Relaxed structures: P4/mmm NbRu(101) on R-3m PtCoO2(01-12)

5 cells of NbRu(101) on 4 of PtCoO2(01-12), with [11-1] along [2-1-10]; the film is strained by +2.9% and −2.7% in the plane and +0.0% along its normal. The learned potential PET-MAD placed the film on the substrate, for up to three pairs of terminations. DFT then relaxed up to 6 Å on each side of the interface, with the rest of the substrate held and the rest of the film rigid, and the same atoms of each slab alone.

The interface (20 Co, 30 Nb, 40 O, 20 Pt and 30 Ru atoms), relaxed in r2SCAN+rVV10:
140
Lattice="-5.6307 0 0 -2.8154 -12.3164 0 0 0 38.4" pbc="T T F"
O -7.036 -9.903 7.427
O -4.221 -9.903 7.427
O -4.221 -3.745 7.427
O -1.406 -3.745 7.427
Co -5.628 -8.827 7.938
Co -2.812 -8.827 7.938
Co -5.628 -2.669 7.938
Co -2.812 -2.669 7.938
Pt -7.037 -11.782 7.982
Pt -4.222 -11.782 7.982
Pt -4.222 -5.624 7.982
Pt -1.406 -5.624 7.982
O -7.036 -7.594 8.394
O -4.221 -7.594 8.394
O -4.221 -1.436 8.394
O -1.405 -1.436 8.394
O -5.63 -9.224 9.742
O -2.815 -9.224 9.742
O -5.63 -3.066 9.742
O -2.815 -3.066 9.742
Co -7.038 -8.079 10.242
Co -4.223 -8.079 10.242
Co -4.223 -1.921 10.242
Co -1.407 -1.921 10.242
Pt -5.632 -11.162 10.286
Pt -2.816 -11.162 10.286
Pt -5.632 -5.003 10.286
Pt -2.816 -5.003 10.286
O -5.63 -6.94 10.78
O -2.815 -6.94 10.78
O -5.63 -0.782 10.78
O -2.815 -0.782 10.78
O -7.037 -8.589 12.07
O -4.222 -8.589 12.07
O -4.222 -2.43 12.07
O -1.407 -2.43 12.07
Pt -7.038 -10.524 12.592
Pt -4.223 -10.524 12.592
Co -5.631 -7.445 12.592
Co -2.815 -7.445 12.592
Pt -4.223 -4.366 12.592
Pt -1.408 -4.366 12.592
Co -5.631 -1.287 12.592
Co -2.815 -1.287 12.592
O -7.038 -6.294 13.129
O -4.22 -6.293 13.122
O -4.226 -0.135 13.111
O -1.409 -0.135 13.118
O -5.615 -7.937 14.42
O -2.801 -7.935 14.425
O -5.649 -1.782 14.412
O -2.83 -1.783 14.412
Pt -5.634 -9.881 14.901
Pt -2.819 -9.871 14.929
Pt -5.643 -3.722 14.9
Pt -2.801 -3.721 14.924
Co -4.243 -0.622 14.936
Co -1.432 -0.634 14.947
Co -7.017 -6.781 14.966
Co -4.202 -6.777 14.96
O -5.65 -11.797 15.442
O -2.841 -11.797 15.456
O -5.622 -5.631 15.451
O -2.783 -5.633 15.481
O -4.174 -7.282 16.79
O -4.266 -1.105 16.757
O -1.47 -1.145 16.784
O -6.979 -7.28 16.85
Pt -4.227 -3.027 17.196
Pt -7.031 -9.225 17.305
Pt -4.226 -9.227 17.263
Co -0.051 -0.021 17.336
Co -5.709 -12.298 17.37
Co -5.537 -6.155 17.406
Co -2.772 -6.172 17.416
Pt -1.423 -3.054 17.359
O -7.123 -11.168 17.811
O -4.263 -11.168 17.766
O -4.171 -4.952 17.76
O -1.359 -5.031 18.023
Nb -4.962 -4.33 19.536
Nb -3.158 -1.921 19.493
Nb -2.783 -9.172 19.579
Nb -6.718 -6.837 19.551
Ru -6.977 -11.762 19.745
Nb -4.262 -11.731 19.698
Ru -5.53 -9.2 19.829
Ru -3.83 -6.792 19.828
Ru -6.035 -1.901 19.793
Ru -2.208 -4.293 19.95
Ru -5.757 -5.583 21.748
Ru -3.452 -10.483 21.805
Ru -1.845 -8.005 21.799
Ru -4.069 -3.092 21.751
Ru -2.377 -0.658 21.814
Nb -6.402 -10.519 21.98
Nb -4.767 -8.066 21.994
Nb -3.081 -5.587 22
Nb -1.317 -3.11 22.007
Nb -5.227 -0.66 21.977
Nb -4.74 -11.306 24.067
Nb -3.038 -8.829 24.078
Nb -6.971 -6.348 24.079
Nb -5.287 -3.915 24.091
Nb -3.622 -1.462 24.071
Ru -7.65 -11.324 24.327
Ru -5.969 -8.865 24.31
Ru -4.266 -6.419 24.312
Ru -2.572 -3.943 24.306
Ru -0.882 -1.465 24.319
Nb -6.779 -10.061 26.426
Ru -3.964 -10.061 26.426
Nb -5.09 -7.598 26.426
Ru -2.274 -7.598 26.426
Ru -6.216 -5.134 26.426
Nb -3.401 -5.134 26.426
Ru -4.527 -2.671 26.426
Nb -1.711 -2.671 26.426
Nb -5.653 -0.208 26.426
Ru -2.837 -0.208 26.426
Nb -4.923 -11.197 28.672
Nb -3.234 -8.734 28.672
Nb -1.545 -6.271 28.672
Nb -5.486 -3.807 28.672
Nb -3.797 -1.344 28.672
Ru -7.767 -11.191 28.773
Ru -6.078 -8.728 28.773
Ru -4.389 -6.265 28.773
Ru -2.7 -3.801 28.773
Ru -1.01 -1.338 28.773
Ru -4.1 -9.961 30.736
Ru -2.411 -7.497 30.736
Ru -6.353 -5.034 30.736
Ru -4.663 -2.571 30.736
Ru -2.974 -0.108 30.736
Nb -6.9 -9.965 30.981
Nb -5.211 -7.502 30.981
Nb -3.522 -5.038 30.981
Nb -1.833 -2.575 30.981
Nb -0.143 -0.112 30.981

The strained slab of P4/mmm NbRu(101) alone (30 Nb and 30 Ru atoms), relaxed in r2SCAN+rVV10:
60
Lattice="-5.6307 0 0 -2.8154 -12.3164 0 0 0 25.6" pbc="T T F"
Nb -4.404 -11.596 7.124
Nb -2.713 -9.133 7.124
Nb -6.656 -6.669 7.124
Nb -4.966 -4.206 7.125
Nb -3.277 -1.743 7.124
Ru -7.199 -11.608 7.366
Ru -5.511 -9.144 7.366
Ru -3.82 -6.682 7.367
Ru -2.133 -4.218 7.367
Ru -0.443 -1.755 7.366
Ru -3.487 -10.367 9.28
Ru -7.429 -7.904 9.28
Ru -5.74 -5.441 9.28
Ru -4.051 -2.977 9.28
Ru -2.362 -0.514 9.28
Nb -6.402 -10.392 9.476
Nb -4.712 -7.929 9.476
Nb -3.023 -5.466 9.477
Nb -1.334 -3.002 9.477
Nb -5.276 -0.539 9.476
Nb -4.722 -11.148 11.604
Nb -3.032 -8.684 11.604
Nb -6.974 -6.221 11.604
Nb -5.285 -3.758 11.604
Nb -3.596 -1.295 11.604
Ru -7.626 -11.19 11.816
Ru -5.937 -8.726 11.816
Ru -4.247 -6.263 11.816
Ru -2.558 -3.8 11.816
Ru -0.87 -1.336 11.816
Nb -6.76 -9.915 13.938
Ru -3.944 -9.915 13.938
Nb -5.07 -7.452 13.938
Ru -2.255 -7.452 13.938
Ru -6.196 -4.989 13.938
Nb -3.381 -4.989 13.938
Ru -4.507 -2.526 13.938
Nb -1.692 -2.526 13.938
Nb -5.633 -0.062 13.938
Ru -2.818 -0.062 13.938
Nb -4.904 -11.052 16.184
Nb -3.215 -8.588 16.184
Nb -1.526 -6.125 16.184
Nb -5.467 -3.662 16.184
Nb -3.778 -1.198 16.184
Ru -7.748 -11.046 16.285
Ru -6.059 -8.582 16.285
Ru -4.37 -6.119 16.285
Ru -2.68 -3.656 16.285
Ru -0.991 -1.193 16.285
Ru -5.77 -12.278 18.247
Ru -4.081 -9.815 18.247
Ru -2.392 -7.352 18.247
Ru -6.333 -4.889 18.247
Ru -4.644 -2.425 18.247
Nb -2.939 -12.283 18.492
Nb -6.881 -9.819 18.492
Nb -5.192 -7.356 18.492
Nb -3.502 -4.893 18.492
Nb -1.813 -2.43 18.492
